Relaxed surfaces of TiCuGe (I4/mmm)

Miller indices refer to the conventional cell with roughly a = 3.6 Å, c = 13.1 Å. A slab's termination, or an adsorbate's site, needn't be the most stable one. Unless it was free, the lattice is the bulk crystal's, which may come from another functional.

A (112) slab (8 Cu, 8 Ge and 8 Ti atoms), relaxed in r2SCAN:
24
Lattice="5.1392 0 0 0 7.0509 0 0 0 22.9971" pbc="T T F"
Ge 0 0.687 7.244
Ti 2.57 1.118 7.769
Cu 1.23 5.687 7.991
Cu 3.91 5.687 7.991
Ge 2.57 3.637 8.153
Ti 0 3.003 8.371
Ge 2.57 6.774 9.849
Ti 0 0.227 9.898
Cu 1.295 4.671 10.282
Cu 3.845 4.671 10.282
Ti 2.57 2.206 10.608
Ge 0 2.614 10.896
Ge 0 5.869 12.101
Ti 2.57 6.277 12.389
Cu 1.295 3.812 12.715
Cu 3.845 3.812 12.715
Ti 0 1.205 13.099
Ge 2.57 1.709 13.148
Ti 0 5.481 14.626
Ge 2.57 4.846 14.844
Cu 1.23 2.796 15.007
Cu 3.91 2.796 15.007
Ti 2.57 0.315 15.228
Ge 0 0.745 15.753

A (112) slab with H added as an adsorbate (16 Cu, 16 Ge, 1 H and 16 Ti atoms), relaxed in r2SCAN with the first 24 atoms held:
49
Lattice="5.1392 7.0509 0 -5.1392 7.0509 0 0 0 22.9971" pbc="T T F"
Ge 0 0.687 5.994
Ge 0 7.738 5.994
Ti -2.57 8.168 6.519
Ti 2.57 8.168 6.519
Cu -3.91 5.687 6.741
Cu -1.23 5.687 6.741
Cu 1.23 5.687 6.741
Cu 3.91 5.687 6.741
Ge -2.57 3.637 6.903
Ge 2.57 3.637 6.903
Ti 0 3.003 7.121
Ti 0 10.053 7.121
Ti 0 0.227 8.648
Ge -2.57 6.774 8.599
Ge 2.57 6.774 8.599
Ti 0 7.278 8.648
Cu -1.295 4.671 9.032
Cu 1.295 4.671 9.032
Cu -1.295 11.722 9.032
Cu 1.295 11.722 9.032
Ti -2.57 9.257 9.358
Ti 2.57 9.257 9.358
Ge 0 2.614 9.646
Ge 0 9.665 9.646
Ge 0.006 5.864 10.851
Ge -0.006 12.915 10.851
Ti -2.57 6.275 11.13
Ti 2.57 6.289 11.123
Cu -1.306 3.821 11.44
Cu 1.306 10.872 11.44
Cu 1.283 3.791 11.52
Cu -1.283 10.842 11.52
Ti 0.01 1.209 11.858
Ti -0.01 8.26 11.858
Ge -2.57 8.748 11.882
Ge 2.57 8.776 11.903
Ti -0.006 5.485 13.37
Ti 0.006 12.536 13.37
Ge 2.57 4.889 13.534
Ge -2.57 4.856 13.576
Cu -1.195 2.818 13.743
Cu 1.195 9.869 13.743
Cu 1.28 2.783 13.895
Cu -1.28 9.834 13.895
Ti -2.57 7.413 14
Ti 2.57 7.38 13.97
Ge -0.032 0.732 14.482
Ge 0.032 7.783 14.482
H -2.57 9.193 14.836

A (112) slab with H added as an adsorbate (16 Cu, 16 Ge, 1 H and 16 Ti atoms), relaxed in r2SCAN with the first 24 atoms held:
49
Lattice="5.1392 7.0509 0 -5.1392 7.0509 0 0 0 22.9971" pbc="T T F"
Ge 0 0.687 5.994
Ge 0 7.738 5.994
Ti -2.57 8.168 6.519
Ti 2.57 8.168 6.519
Cu -3.91 5.687 6.741
Cu -1.23 5.687 6.741
Cu 1.23 5.687 6.741
Cu 3.91 5.687 6.741
Ge -2.57 3.637 6.903
Ge 2.57 3.637 6.903
Ti 0 3.003 7.121
Ti 0 10.053 7.121
Ti 0 0.227 8.648
Ge -2.57 6.774 8.599
Ge 2.57 6.774 8.599
Ti 0 7.278 8.648
Cu -1.295 4.671 9.032
Cu 1.295 4.671 9.032
Cu -1.295 11.722 9.032
Cu 1.295 11.722 9.032
Ti -2.57 9.257 9.358
Ti 2.57 9.257 9.358
Ge 0 2.614 9.646
Ge 0 9.665 9.646
Ge 0 12.919 10.836
Ge 0 5.862 10.867
Ti -2.572 6.291 11.14
Ti 2.572 6.291 11.14
Cu -1.302 3.812 11.462
Cu 1.302 3.812 11.462
Cu -1.288 10.862 11.454
Cu 1.288 10.862 11.454
Ti 0 1.186 11.839
Ti 0 8.256 11.858
Ge -2.585 8.782 11.915
Ge 2.585 8.782 11.915
Ti 0 12.514 13.349
Ti 0 5.436 13.413
Ge -2.6 4.853 13.559
Ge 2.6 4.853 13.559
Cu -1.233 9.843 13.763
Cu 1.233 9.843 13.763
Cu -1.236 2.816 13.852
Cu 1.236 2.816 13.852
Ti -2.579 7.369 13.974
Ti 2.579 7.369 13.974
Ge 0 0.702 14.506
H 0 3.824 14.466
Ge 0 7.79 14.495
